Relaxed surfaces of Ti3BO (Pnma)

Miller indices refer to the conventional cell with roughly a = 5.8 Å, b = 7.5 Å, c = 5.2 Å. A slab's termination, or an adsorbate's site, needn't be the most stable one. Unless it was free, the lattice is the bulk crystal's, which may come from another functional.

A (010) slab (8 B, 8 O and 24 Ti atoms), relaxed in PBEsol with the first 16 atoms held:
40
Lattice="5.1628 0 0 0 5.7971 0 0 0 29.2779" pbc="T T F"
Ti 0.841 1.038 11.571
Ti 1.74 3.937 11.571
Ti 3.34 0.19 12.99
B 2.342 2.206 12.99
Ti 4.404 3.088 12.99
B 0.239 5.105 12.99
Ti 0.841 1.038 14.408
Ti 1.74 3.937 14.408
O 2.581 0 14.869
O 0 2.899 14.869
Ti 3.423 1.86 15.33
Ti 4.321 4.759 15.33
B 4.924 0.692 16.749
Ti 0.759 2.709 16.749
B 2.821 3.591 16.749
Ti 1.823 5.607 16.749
O 2.821 0.19 7.408
O 4.923 3.089 7.408
Ti 3.584 1.832 7.998
Ti 4.16 4.731 7.998
Ti 0.745 2.74 9.158
Ti 1.836 5.638 9.158
B 4.949 0.695 9.378
B 2.795 3.594 9.378
Ti 3.419 1.848 10.674
Ti 4.326 4.747 10.674
O 2.558 0 11.088
O 0.023 2.898 11.088
Ti 3.42 1.854 18.175
Ti 4.325 4.753 18.175
O 5.152 2.895 18.654
O 2.593 5.793 18.654
Ti 0.831 1.043 19.06
Ti 1.75 3.941 19.06
B 2.286 2.198 20.413
B 0.295 5.096 20.413
Ti 3.341 0.163 20.546
Ti 4.404 3.062 20.546
Ti 0.903 1.026 21.748
Ti 1.678 3.924 21.748

A (010) slab (16 B, 16 O and 48 Ti atoms), relaxed in PBEsol:
80
Lattice="5.1628 0 0 0 11.5942 0 0 0 29.7389" pbc="T T F"
O 2.848 0.175 7.391
O 4.904 3.071 7.394
Ti 3.568 1.834 7.979
Ti 4.251 4.737 8.019
Ti 3.474 7.705 8.007
Ti 4.207 10.58 7.988
Ti 0.753 2.74 9.142
Ti 1.815 11.391 9.127
Ti 1.836 5.691 9.211
Ti 0.774 8.516 9.231
B 4.862 6.507 9.346
B 4.945 0.698 9.359
B 2.8 3.614 9.353
B 2.856 9.397 9.359
Ti 3.419 1.856 10.658
Ti 4.33 4.747 10.679
Ti 3.413 7.663 10.702
Ti 4.323 10.556 10.681
O 2.556 0.008 11.071
O 0.024 2.902 11.077
O 2.576 5.807 11.106
O 0.007 8.707 11.106
Ti 0.843 1.045 11.558
Ti 1.743 3.948 11.562
Ti 0.839 6.848 11.58
Ti 1.74 9.747 11.573
Ti 3.332 0.193 12.988
B 2.346 2.214 12.967
Ti 4.411 3.088 12.989
B 0.237 5.106 12.979
Ti 3.341 5.991 13.008
B 2.345 8.006 12.991
Ti 4.403 8.894 13.009
B 0.234 10.909 12.976
Ti 0.838 1.037 14.401
Ti 1.745 3.937 14.4
Ti 0.838 6.834 14.406
Ti 1.742 9.731 14.409
O 2.582 0.001 14.861
O 5.162 2.899 14.862
O 2.581 5.797 14.877
O 0.001 8.695 14.877
Ti 3.419 1.862 15.333
Ti 4.326 4.759 15.339
Ti 3.419 7.659 15.338
Ti 4.323 10.559 15.33
B 4.927 0.69 16.748
Ti 0.759 2.704 16.731
Ti 1.821 11.396 16.73
B 2.819 3.589 16.76
Ti 1.83 5.607 16.75
B 4.928 6.481 16.771
Ti 0.751 8.502 16.751
B 2.815 9.38 16.763
Ti 3.421 1.848 18.159
Ti 4.325 4.748 18.177
Ti 3.424 7.65 18.181
Ti 4.322 10.543 18.166
O 5.157 2.889 18.633
O 2.589 11.583 18.633
O 2.606 5.794 18.662
O 5.138 8.688 18.668
Ti 0.831 1.033 19.036
Ti 1.748 3.948 19.06
Ti 0.837 6.84 19.081
Ti 1.741 9.734 19.058
B 2.281 2.188 20.393
B 0.218 5.082 20.386
B 2.364 7.997 20.38
B 0.274 10.892 20.38
Ti 3.356 0.179 20.508
Ti 4.417 3.005 20.528
Ti 3.334 5.955 20.597
Ti 4.397 8.899 20.612
Ti 0.893 0.991 21.732
Ti 1.669 3.959 21.72
Ti 0.986 6.862 21.76
Ti 1.625 9.71 21.751
O 2.322 5.625 22.345
O 0.266 8.521 22.348

A (031) slab (20 B, 20 O and 60 Ti atoms), relaxed in PBEsol:
100
Lattice="5.7971 0 0 0 17.2172 0 0 0 25.974" pbc="T T F"
O 0.173 14.861 7.455
B 0.703 1.042 8.14
B 2.245 9.604 8.132
Ti 1.785 14.293 8.25
Ti 2.673 0.123 8.329
O 5.77 3.97 8.3
Ti 0.978 5.748 8.269
Ti 0.268 8.646 8.303
O 2.947 12.585 8.329
Ti 1.779 2.979 8.426
Ti 1.153 11.563 8.465
Ti 4.77 13.673 8.459
Ti 3.969 4.97 8.609
Ti 3.045 7.673 8.74
Ti 5.588 16.359 8.669
Ti 4.812 2.256 8.834
Ti 3.897 10.867 8.838
B 3.568 15.486 9.234
B 5.096 6.87 9.252
O 5.766 10.246 9.532
O 2.936 1.685 9.561
B 2.223 5.045 9.975
B 0.668 13.57 10.019
Ti 1.042 1.13 10.428
Ti 1.85 9.707 10.419
Ti 0.2 4.121 10.495
Ti 2.712 12.733 10.484
Ti 1.022 6.984 10.709
O 2.892 7.912 10.724
Ti 1.838 15.595 10.687
O 5.78 16.55 10.706
Ti 3.922 0.291 10.771
Ti 4.754 8.882 10.755
Ti 3.1 3.183 10.944
Ti 5.611 11.734 10.952
Ti 3.931 6.147 11.127
Ti 4.751 14.764 11.09
B 5.095 2.268 11.405
B 3.596 10.867 11.373
O 0.008 5.602 11.877
O 2.882 14.218 11.865
B 2.204 0.341 12.333
B 0.678 8.958 12.313
Ti 1.853 5.055 12.673
Ti 2.696 8.063 12.749
Ti 1.029 13.659 12.651
Ti 0.179 16.682 12.743
Ti 1.866 10.946 12.935
Ti 1.036 2.339 12.951
O 2.897 3.29 12.992
Ti 4.765 4.231 13.039
O 5.795 11.886 12.982
Ti 3.934 12.838 13.022
Ti 5.594 7.113 13.225
Ti 3.078 15.712 13.231
Ti 3.927 1.517 13.323
Ti 4.752 10.121 13.301
B 5.103 14.836 13.641
B 3.577 6.219 13.661
O 5.78 0.959 14.109
O 2.907 9.575 14.097
B 0.698 4.31 14.601
B 2.197 12.908 14.569
Ti 1.032 9.03 14.847
Ti 1.852 0.413 14.884
Ti 2.712 3.443 15.022
Ti 0.201 11.994 15.03
Ti 1.856 6.295 15.219
Ti 1.023 14.886 15.202
O 5.79 7.265 15.25
Ti 3.921 8.193 15.265
O 2.882 15.844 15.268
Ti 4.737 16.799 15.287
Ti 5.61 2.443 15.49
Ti 3.099 11.055 15.479
Ti 3.94 14.047 15.546
Ti 4.748 5.47 15.555
B 3.567 1.607 15.955
B 5.122 10.131 15.999
O 2.867 4.93 16.442
O 0.037 13.492 16.413
B 2.197 8.307 16.722
B 0.67 16.908 16.74
Ti 0.998 4.31 17.136
Ti 1.913 12.921 17.14
Ti 0.147 7.504 17.234
Ti 2.689 16.035 17.305
Ti 1.07 10.206 17.365
Ti 1.871 1.504 17.514
Ti 4.052 3.614 17.509
Ti 4.678 12.198 17.548
O 0.049 2.592 17.645
Ti 5.572 15.054 17.645
Ti 4.683 0.883 17.724
Ti 3.167 6.53 17.671
Ti 3.877 9.429 17.705
O 2.871 11.206 17.674
B 5.143 5.572 17.842
B 3.601 14.135 17.834
O 3.071 0.315 18.519

A (121) slab (16 B, 16 O and 48 Ti atoms), relaxed in PBEsol:
80
Lattice="7.7628 0 0 -0.8956 10.7703 0 0 0 24.8939" pbc="T T F"
Ti 5.78 8.541 7.593
Ti 0.518 10.238 7.632
Ti 5.268 3.074 7.679
Ti 1.425 4.663 7.722
Ti 3.744 6.551 7.772
B 3.553 4.439 8.14
O 1.762 6.583 8.247
O 2.133 1.169 8.273
O 5.984 1.324 8.33
B 7.109 4.175 8.252
Ti 0.203 1.972 8.428
O 5.627 6.679 8.383
Ti 4.127 0.488 8.608
B 4.001 9.148 8.714
Ti -0.187 6.511 9.044
B -0.257 8.823 9.032
Ti 1.988 8.358 9.245
Ti 5.898 10.408 9.343
Ti 2.782 2.795 9.384
Ti 5.302 4.925 9.488
Ti 2.59 5.618 10.04
Ti 1.776 0.095 10.14
Ti 4.975 7.66 10.083
Ti 5.676 2.11 10.256
Ti 0.265 3.986 10.332
B 0.08 1.605 10.64
B 3.644 1.359 10.864
Ti 3.626 10.006 11.011
O 2.206 3.836 11.08
O 6.08 3.893 11.122
O 1.708 9.21 11.078
O 5.579 9.285 11.136
B 0.686 6.342 11.214
Ti -0.245 8.471 11.242
B 4.263 6.102 11.549
Ti 4.115 3.75 11.868
Ti 6.436 5.702 11.972
Ti 2.559 7.585 12.044
Ti 1.775 2.096 12.14
Ti 7.131 0.11 12.171
Ti 1.527 4.869 12.723
Ti 6.883 2.883 12.754
Ti 5.204 8.164 12.85
Ti 1.327 10.048 12.922
Ti 4.544 1.229 13.026
B 3.5 9.647 13.345
Ti 0.245 7.279 13.652
B -0.686 9.408 13.68
O 2.578 1.086 13.772
O 6.452 1.143 13.814
O 2.184 6.464 13.758
O 6.055 6.539 13.816
Ti 4.137 5.743 13.883
B 5.015 3.619 14.03
B 0.815 3.374 14.254
Ti 0.63 0.992 14.561
Ti 2.983 2.869 14.638
Ti 6.883 4.884 14.754
Ti 2.788 8.089 14.811
Ti 5.172 10.131 14.854
Ti 3.356 0.054 15.406
Ti 5.876 2.184 15.51
Ti 1.865 5.341 15.551
Ti 5.774 7.392 15.649
Ti 0.187 9.238 15.85
B 0.257 6.926 15.862
B 3.761 6.601 16.18
Ti 4.531 4.491 16.286
Ti 0.692 3.007 16.466
O 2.136 9.07 16.511
B 1.549 0.804 16.642
O 2.674 3.655 16.564
O 6.526 3.81 16.621
O 6.001 9.166 16.647
B 5.105 0.54 16.754
Ti 4.019 9.199 17.122
Ti 7.233 0.316 17.172
Ti 3.39 1.905 17.215
Ti 7.244 5.512 17.262
Ti 1.983 7.208 17.301

A (021) slab (16 B, 16 O and 48 Ti atoms), relaxed in PBEsol with the first 30 atoms held:
80
Lattice="5.7971 0 0 0 12.7734 0 0 0 27.0621" pbc="T T F"
B 2.206 1.427 11.322
Ti 4.759 5.378 11.34
O 2.899 4.427 11.462
O 2.899 10.813 11.462
Ti 1.038 3.475 11.585
B 3.591 7.427 11.603
Ti 0.19 0.62 11.909
Ti 3.937 2.749 12.114
Ti 1.038 10.404 12.33
Ti 3.088 12.533 12.535
B 0.692 5.726 12.841
Ti 3.937 9.678 12.859
O 0 2.34 12.982
O 0 8.727 12.982
Ti 1.86 7.775 13.105
B 5.105 11.727 13.123
Ti 2.709 4.92 13.428
Ti 4.759 7.049 13.634
Ti 1.86 1.931 13.85
Ti 5.607 4.06 14.055
Ti 4.759 1.205 14.379
B 2.206 10.026 14.361
O 2.899 0.253 14.502
O 2.899 6.64 14.502
B 3.591 3.253 14.642
Ti 1.038 12.075 14.624
Ti 0.19 9.22 14.948
Ti 3.937 11.349 15.153
Ti 1.038 6.231 15.369
Ti 3.088 8.36 15.575
Ti 2.558 0.349 7.548
Ti 1.95 10.342 7.895
Ti 5.748 12.094 8.072
O 2.918 8.547 8.251
O 2.686 2.125 8.377
Ti 4.702 9.586 8.401
Ti 1.128 7.6 8.545
B 2.195 5.631 8.609
B 3.639 11.602 8.662
Ti 0.218 4.761 8.942
Ti 3.878 6.954 9.079
Ti 1.042 1.787 9.402
Ti 3.073 3.819 9.439
Ti 3.943 1.11 9.748
B 0.669 9.983 9.691
O 5.785 0.111 9.928
O 5.754 6.524 9.89
Ti 1.889 11.983 10.091
B 5.097 3.153 10.181
Ti 2.688 9.105 10.373
Ti 4.756 11.233 10.646
Ti 1.853 6.132 10.835
Ti 5.591 8.265 10.972
B 0.689 1.546 15.878
Ti 3.951 5.5 15.907
O 0.005 4.558 16.048
O 0.002 10.924 16.013
Ti 1.86 3.606 16.152
B 5.132 7.587 16.198
Ti 2.692 0.759 16.476
Ti 4.755 2.853 16.639
Ti 1.896 10.503 16.919
Ti 5.64 12.626 17.124
B 2.216 5.892 17.31
Ti 4.704 9.811 17.369
O 2.848 2.464 17.587
O 2.895 8.816 17.614
B 3.578 11.922 17.748
Ti 1.003 7.884 17.8
Ti 0.202 5.148 18.022
Ti 3.99 7.19 18.079
Ti 0.967 2.035 18.406
Ti 3.118 4.223 18.515
B 0.532 10.423 18.724
Ti 3.99 1.392 18.923
B 5.084 3.359 18.866
O 5.608 6.801 18.967
Ti 1.818 12.216 19.102
O 0.008 0.46 19.244
Ti 4.79 11.571 19.577

A (100) slab (8 B, 8 O and 24 Ti atoms), relaxed in PBEsol:
40
Lattice="5.1628 0 0 0 7.5194 0 0 0 25.4725" pbc="T T F"
Ti 3.34 4.173 7.516
Ti 3.34 7.106 7.516
B 2.618 1.88 7.874
Ti 0.688 5.64 8.199
O 5.128 3.794 8.357
O 5.128 7.485 8.357
Ti 4.599 1.88 8.605
B 2.754 5.64 9.069
Ti 1.744 0.435 9.396
Ti 1.744 3.325 9.396
Ti 4.306 4.241 10.258
Ti 4.306 7.039 10.258
B 0.242 1.88 10.613
Ti 1.8 5.64 11.096
O 2.571 0 11.275
O 2.571 3.76 11.275
Ti 3.333 1.88 11.469
B 4.921 5.64 11.993
Ti 0.83 0.455 12.325
Ti 0.83 3.304 12.325
Ti 3.411 4.215 13.147
Ti 3.411 7.064 13.147
B 2.34 1.88 13.479
Ti 0.752 5.64 14.003
O 5.153 0 14.197
O 5.153 3.759 14.197
Ti 4.381 1.88 14.377
B 2.823 5.64 14.859
Ti 1.725 0.481 15.214
Ti 1.725 3.279 15.214
Ti 4.325 4.194 16.076
Ti 4.325 7.085 16.076
B 0.173 1.88 16.404
Ti 2.017 5.64 16.868
O 2.547 0.035 17.115
O 2.547 3.725 17.115
Ti 3.27 1.88 17.274
B 0.036 5.64 17.598
Ti 0.758 0.413 17.957
Ti 0.758 3.346 17.957

A (101) slab (12 B, 12 O and 36 Ti atoms), relaxed in PBEsol with the first 24 atoms held:
60
Lattice="7.5194 0 0 0 7.7628 0 0 0 26.0978" pbc="T T F"
Ti 1.88 0.459 10.953
Ti 4.221 6.651 11.037
Ti 7.058 6.651 11.037
Ti 5.64 4.056 11.205
O 0 0.821 11.646
O 3.76 0.821 11.646
O 0 4.703 11.646
O 3.76 4.703 11.646
Ti 1.88 5.349 12.086
Ti 5.64 1.184 12.338
Ti 0.461 2.754 12.254
Ti 3.299 2.754 12.254
B 5.64 6.777 12.934
B 5.64 3.214 13.291
Ti 0.461 7.755 13.511
Ti 3.299 7.755 13.511
Ti 4.221 5.084 13.636
Ti 7.058 5.084 13.636
B 1.88 1.862 13.855
B 1.88 6.061 14.212
Ti 1.88 3.892 14.808
Ti 4.221 2.322 14.892
Ti 7.058 2.322 14.892
Ti 5.64 7.49 15.061
O 0.087 1.158 7.743
O 3.673 1.158 7.743
Ti 5.64 1.459 7.731
O 3.841 5.279 7.88
O 7.438 5.279 7.88
Ti 1.88 1.702 8.188
Ti 0.35 7.025 8.459
Ti 3.409 7.025 8.459
Ti 5.64 5.337 8.583
B 5.64 3.172 9.212
B 5.64 7.539 9.336
Ti 0.462 4.379 9.594
Ti 3.298 4.379 9.594
Ti 4.142 1.614 9.816
Ti 7.137 1.614 9.816
B 1.88 6.213 10.014
B 1.88 2.616 10.22
O 3.766 0.376 15.505
O 7.513 0.376 15.505
O 0 4.261 15.497
O 3.76 4.261 15.497
Ti 1.88 0.995 15.868
Ti 0.479 6.178 16.115
Ti 3.281 6.178 16.115
Ti 5.64 4.634 16.197
B 5.64 2.427 16.86
B 5.64 6.649 17.187
Ti 0.428 3.448 17.359
Ti 3.332 3.448 17.359
Ti 4.211 0.722 17.476
Ti 7.068 0.722 17.476
B 1.88 5.293 17.84
B 1.88 1.857 17.87
Ti 1.88 7.503 18.431
Ti 4.038 5.869 18.582
Ti 7.241 5.869 18.582

A (201) slab (20 B, 20 O and 60 Ti atoms), relaxed in PBEsol with the first 38 atoms held:
100
Lattice="7.5194 0 0 0 11.8416 0 0 0 27.0563" pbc="T T F"
O 0 3.915 11.347
O 3.76 3.915 11.347
Ti 0.461 5.94 11.293
Ti 3.299 5.94 11.293
Ti 4.221 1.889 11.401
Ti 7.058 1.889 11.401
Ti 4.221 8.593 11.841
Ti 7.058 8.593 11.841
Ti 5.64 4.483 11.884
B 5.64 6.713 12.124
B 1.88 9.705 12.068
Ti 5.64 11.332 12.405
O 0 0.245 12.611
O 3.76 0.245 12.611
Ti 1.88 0.999 12.816
B 1.88 5.618 13.097
B 5.64 2.626 13.154
Ti 1.88 7.848 13.337
Ti 0.461 3.738 13.381
Ti 3.299 3.738 13.381
Ti 0.461 10.442 13.821
Ti 3.299 10.442 13.821
Ti 4.221 6.391 13.928
Ti 7.058 6.391 13.928
O 0 8.417 13.874
O 3.76 8.417 13.874
Ti 4.221 1.254 14.368
Ti 7.058 1.254 14.368
Ti 5.64 8.985 14.411
B 1.88 2.365 14.595
B 5.64 11.215 14.651
Ti 5.64 3.992 14.932
O 0 4.747 15.138
O 3.76 4.747 15.138
Ti 1.88 5.501 15.344
B 1.88 10.12 15.625
B 5.64 7.128 15.681
Ti 1.88 0.508 15.865
Ti 5.64 3.296 7.411
O 0.085 2.99 7.557
O 3.675 2.99 7.557
Ti 1.88 3.692 7.773
B 1.88 8.529 8.066
B 5.64 5.375 8.231
Ti 0.495 6.588 8.364
Ti 3.265 6.588 8.364
Ti 1.88 10.739 8.444
O 3.788 11.24 8.687
O 7.491 11.24 8.687
Ti 0.38 1.44 8.775
Ti 3.38 1.44 8.775
Ti 4.184 9.253 8.938
Ti 7.096 9.253 8.938
Ti 4.149 4.122 9.344
Ti 7.13 4.122 9.344
Ti 5.64 11.758 9.386
B 5.64 2.218 9.491
B 1.88 5.17 9.478
Ti 5.64 6.873 9.882
O 0.009 7.581 10.075
O 3.75 7.581 10.075
Ti 1.88 8.409 10.284
B 1.88 1.071 10.511
B 5.64 9.952 10.634
Ti 1.88 3.318 10.798
Ti 0.437 11.05 10.854
Ti 3.322 11.05 10.854
Ti 0.453 8.247 15.888
Ti 3.306 8.247 15.888
O 0.005 1.086 16.415
O 3.754 1.086 16.415
Ti 0.475 3.111 16.403
Ti 3.285 3.111 16.403
Ti 4.227 10.89 16.464
Ti 7.052 10.89 16.464
Ti 5.64 1.665 16.946
Ti 4.202 5.793 16.883
Ti 7.077 5.793 16.883
B 1.88 6.895 17.104
B 5.64 3.921 17.216
Ti 5.64 8.426 17.458
O 3.764 9.247 17.654
O 7.515 9.247 17.654
Ti 1.88 9.94 17.821
B 5.64 11.602 18.315
Ti 0.451 0.853 18.431
Ti 3.309 0.853 18.431
B 1.88 2.851 18.366
Ti 1.88 5.109 18.36
Ti 0.419 7.587 18.806
Ti 3.341 7.587 18.806
Ti 4.172 3.618 18.861
Ti 7.107 3.618 18.861
O 0.038 5.601 19.059
O 3.721 5.601 19.059
Ti 5.64 6.102 19.316
Ti 4.248 10.18 19.382
Ti 7.031 10.18 19.382
B 1.88 11.364 19.411
B 5.64 8.31 19.679

A (001) slab (8 B, 8 O and 24 Ti atoms), relaxed in PBEsol:
40
Lattice="5.7971 0 0 0 7.5194 0 0 0 24.1269" pbc="T T F"
Ti 4.764 0.423 7.521
Ti 4.764 3.336 7.521
Ti 2.981 5.64 7.86
B 0.5 1.88 8.027
O 2.874 0.025 8.168
O 2.874 3.735 8.168
B 5.167 5.64 8.258
Ti 2.698 1.88 8.899
Ti 1.033 4.181 9.05
Ti 1.033 7.099 9.05
Ti 4 4.215 9.965
Ti 4 7.064 9.965
Ti 5.582 1.88 10.052
B 2.242 5.64 10.414
O 0.037 3.762 10.795
O 0.037 7.517 10.795
B 3.59 1.88 11.006
Ti 1.882 0.472 11.6
Ti 1.882 3.287 11.6
Ti 0.238 5.64 11.585
Ti 4.78 0.472 12.527
Ti 4.78 3.287 12.527
Ti 3.136 5.64 12.542
B 0.692 1.88 13.121
O 2.936 3.762 13.332
O 2.936 7.517 13.332
B 5.141 5.64 13.713
Ti 2.684 1.88 14.075
Ti 1.102 4.215 14.162
Ti 1.102 7.064 14.162
Ti 3.932 4.181 15.077
Ti 3.932 7.099 15.077
Ti 5.596 1.88 15.228
B 2.268 5.64 15.869
O 5.772 0.025 15.959
O 5.772 3.735 15.959
B 3.398 1.88 16.1
Ti 0.083 5.64 16.267
Ti 1.865 0.423 16.606
Ti 1.865 3.336 16.606

A (011) slab (12 B, 12 O and 36 Ti atoms), relaxed in PBEsol with the first 20 atoms held:
60
Lattice="5.7971 0 0 0 9.1212 0 0 0 26.9526" pbc="T T F"
Ti 1.038 0.081 11.606
Ti 1.86 4.642 11.606
B 5.105 1.592 11.913
B 3.591 6.152 11.913
Ti 4.759 4.133 12.347
Ti 3.937 8.694 12.347
O 2.899 3.277 12.78
O 0 7.837 12.78
Ti 1.038 2.42 13.212
Ti 1.86 6.981 13.212
B 2.206 0.401 13.647
B 0.692 4.962 13.647
Ti 3.937 1.912 13.953
Ti 4.759 6.472 13.953
Ti 2.709 4.397 14.469
Ti 0.19 8.958 14.469
O 0 1.816 14.908
O 2.899 6.376 14.908
Ti 5.607 3.795 15.346
Ti 3.088 8.355 15.346
Ti 1.001 2.978 7.49
Ti 1.898 7.538 7.49
B 5.203 4.265 7.944
B 3.493 8.826 7.944
Ti 3.983 2.351 8.131
Ti 4.713 6.911 8.131
O 0.053 1.56 8.404
O 2.845 6.12 8.404
Ti 1.855 0.761 8.994
Ti 1.044 5.321 8.994
B 2.221 3.209 9.314
B 0.677 7.77 9.314
Ti 4.824 0.234 9.663
Ti 3.872 4.794 9.663
Ti 0.144 2.772 10.164
Ti 2.755 7.333 10.164
O 2.902 0.181 10.66
O 5.794 4.741 10.66
Ti 3.114 2.157 11.084
Ti 5.582 6.717 11.084
Ti 1.864 1.719 15.829
Ti 1.035 6.28 15.829
B 3.574 3.257 16.2
B 5.122 7.818 16.2
Ti 4.752 1.21 16.614
Ti 3.943 5.771 16.614
O 2.883 0.397 17.068
O 0.015 4.957 17.068
Ti 1.845 4.102 17.542
Ti 1.053 8.662 17.542
B 0.715 2.041 17.761
B 2.183 6.602 17.761
Ti 4.771 3.56 18.134
Ti 3.925 8.121 18.134
Ti 2.74 1.717 18.627
Ti 0.158 6.278 18.627
O 3.097 3.564 19.203
O 5.599 8.125 19.203
Ti 5.538 0.92 19.364
Ti 3.157 5.481 19.364

A (111) slab (12 B, 12 O and 36 Ti atoms), relaxed in PBEsol with the first 25 atoms held:
60
Lattice="7.7628 0 0 3.4336 8.4502 0 0 0 24.8375" pbc="T T F"
Ti 4.545 1.395 10.449
Ti 9.546 4.493 10.626
O 2.612 0.707 10.781
O 6.494 0.707 10.781
Ti 6.875 5.371 10.936
Ti 0.68 0.019 11.112
Ti 7.14 2.581 11.247
Ti 4.545 3.92 11.744
B 5.005 6.476 11.889
B 8.569 6.313 12.207
Ti 6.875 7.896 12.23
Ti 2.25 2.064 12.255
O 2.612 4.053 12.496
O 6.494 4.053 12.496
Ti 2.975 6.041 12.737
Ti 6.112 0.209 12.762
B 4.419 1.792 12.785
B 7.982 1.629 13.103
Ti 8.442 4.185 13.248
Ti 5.847 5.525 13.746
Ti 4.545 8.086 13.88
Ti 6.112 2.734 14.057
O 6.494 7.398 14.212
O 10.375 7.398 14.212
Ti 3.442 3.612 14.366
O 2.347 2.332 7.35
O 5.819 2.463 7.474
Ti 10.222 7.213 7.701
Ti 4.12 1.728 7.78
Ti 2.341 4.133 7.915
Ti 7.992 5.723 8.434
B 8.325 8.188 8.524
Ti 6.725 1.212 8.753
Ti 5.756 3.788 8.852
B 4.081 8.101 8.879
O 6.05 5.784 8.969
O 9.936 5.804 9.084
Ti 1.754 1.859 9.238
B 7.952 3.597 9.372
Ti 6.313 7.72 9.403
B 3.644 3.391 9.624
Ti 4.14 5.931 9.717
Ti 9.283 7.276 10.348
Ti 8.464 6.693 14.544
Ti 3.713 0.828 14.657
Ti 1.104 2.177 15.282
B 9.41 4.722 15.412
Ti 6.655 0.376 15.629
B 5.015 4.571 15.745
Ti 3.424 6.236 15.656
O 3.047 2.306 15.956
O 6.958 2.328 16.041
Ti 7.261 4.337 15.988
B 1.151 0.006 16.12
Ti 6.198 6.862 16.188
B 8.064 8.305 16.504
Ti 5.018 2.383 16.566
Ti 3.116 4.06 17.086
Ti 8.877 6.271 17.122
Ti 2.807 0.853 17.301

A (301) slab (24 B, 24 O and 72 Ti atoms), relaxed in PBEsol with the first 48 atoms held:
120
Lattice="7.5194 0 0 0 16.5377 0 0 0 25.8297" pbc="T T F"
Ti 1.88 9.412 10.97
B 1.88 7.172 11.073
Ti 0.461 12.05 11.051
Ti 3.299 12.05 11.051
Ti 4.221 14.755 11.186
Ti 7.058 14.755 11.186
B 1.88 15.888 11.241
Ti 5.64 1.01 11.325
O 0 1.787 11.413
O 3.76 1.787 11.413
O 0 10.056 11.413
O 3.76 10.056 11.413
Ti 1.88 2.564 11.501
B 5.64 4.223 11.586
Ti 0.461 5.357 11.641
Ti 3.299 5.357 11.641
Ti 4.221 8.062 11.776
Ti 7.058 8.062 11.776
B 5.64 12.94 11.753
Ti 5.64 10.7 11.857
Ti 1.88 14.247 12.779
Ti 0.461 0.347 12.86
Ti 3.299 0.347 12.86
B 1.88 12.007 12.883
Ti 4.221 3.053 12.996
Ti 7.058 3.053 12.996
B 1.88 4.186 13.05
Ti 5.64 5.845 13.135
O 0 6.622 13.223
O 3.76 6.622 13.223
O 0 14.891 13.223
O 3.76 14.891 13.223
Ti 1.88 7.399 13.311
B 5.64 9.059 13.396
Ti 0.461 10.192 13.45
Ti 3.299 10.192 13.45
B 5.64 1.238 13.563
Ti 4.221 12.897 13.586
Ti 7.058 12.897 13.586
Ti 5.64 15.535 13.667
Ti 1.88 2.545 14.589
B 1.88 0.304 14.693
Ti 0.461 5.182 14.67
Ti 3.299 5.182 14.67
Ti 4.221 7.888 14.806
Ti 7.058 7.888 14.806
B 1.88 9.021 14.86
Ti 5.64 10.68 14.945
B 1.88 14.085 7.463
Ti 1.88 16.303 7.451
Ti 0.405 2.343 7.604
Ti 3.354 2.343 7.604
Ti 5.64 8.816 7.623
O 3.773 0.332 7.671
O 7.506 0.332 7.671
O 0.087 8.563 7.826
O 3.673 8.563 7.826
Ti 1.88 9.29 7.913
B 5.64 11.011 8.114
Ti 0.496 12.229 8.061
Ti 3.264 12.229 8.061
Ti 5.64 0.837 8.232
B 5.64 2.944 8.166
Ti 4.17 14.925 8.215
Ti 7.109 14.925 8.215
Ti 1.88 4.637 9.211
B 1.88 2.385 9.261
Ti 0.407 7.223 9.268
Ti 3.353 7.223 9.268
Ti 4.153 9.949 9.403
Ti 7.126 9.949 9.403
B 1.88 11.006 9.376
Ti 5.64 12.739 9.519
O 0.017 5.245 9.586
O 3.742 5.245 9.586
O 0.01 13.473 9.603
O 3.75 13.473 9.603
Ti 1.88 14.34 9.674
Ti 0.459 0.492 9.839
Ti 3.3 0.492 9.839
B 5.64 8.076 9.841
B 5.64 15.899 9.803
Ti 4.212 3.227 9.921
Ti 7.067 3.227 9.921
Ti 5.64 5.785 10.056
O 0 3.19 15.029
O 3.76 3.19 15.029
O 3.763 11.464 15.038
O 7.516 11.464 15.038
Ti 1.88 12.178 15.099
B 5.64 13.914 15.264
Ti 0.422 14.996 15.287
Ti 3.338 14.996 15.287
Ti 4.229 1.2 15.394
Ti 7.05 1.2 15.394
B 5.64 6.088 15.388
Ti 5.64 3.846 15.458
Ti 1.88 7.457 16.357
Ti 0.412 9.984 16.417
Ti 3.347 9.984 16.417
B 1.88 13.841 16.451
Ti 4.259 12.694 16.599
Ti 7.02 12.694 16.599
B 1.88 5.232 16.679
Ti 1.88 0.278 16.843
Ti 5.64 15.581 16.77
O 3.804 16.29 16.872
O 7.475 16.29 16.872
Ti 0.492 3.275 17.025
Ti 3.268 3.275 17.025
O 0.035 8.053 16.969
O 3.725 8.053 16.969
B 5.64 2.246 17.137
Ti 4.171 6.057 17.065
Ti 7.108 6.057 17.065
Ti 5.64 8.606 17.156
B 5.64 10.825 17.168
B 1.88 1.916 18.209
Ti 4.113 1.132 18.259
Ti 7.166 1.132 18.259
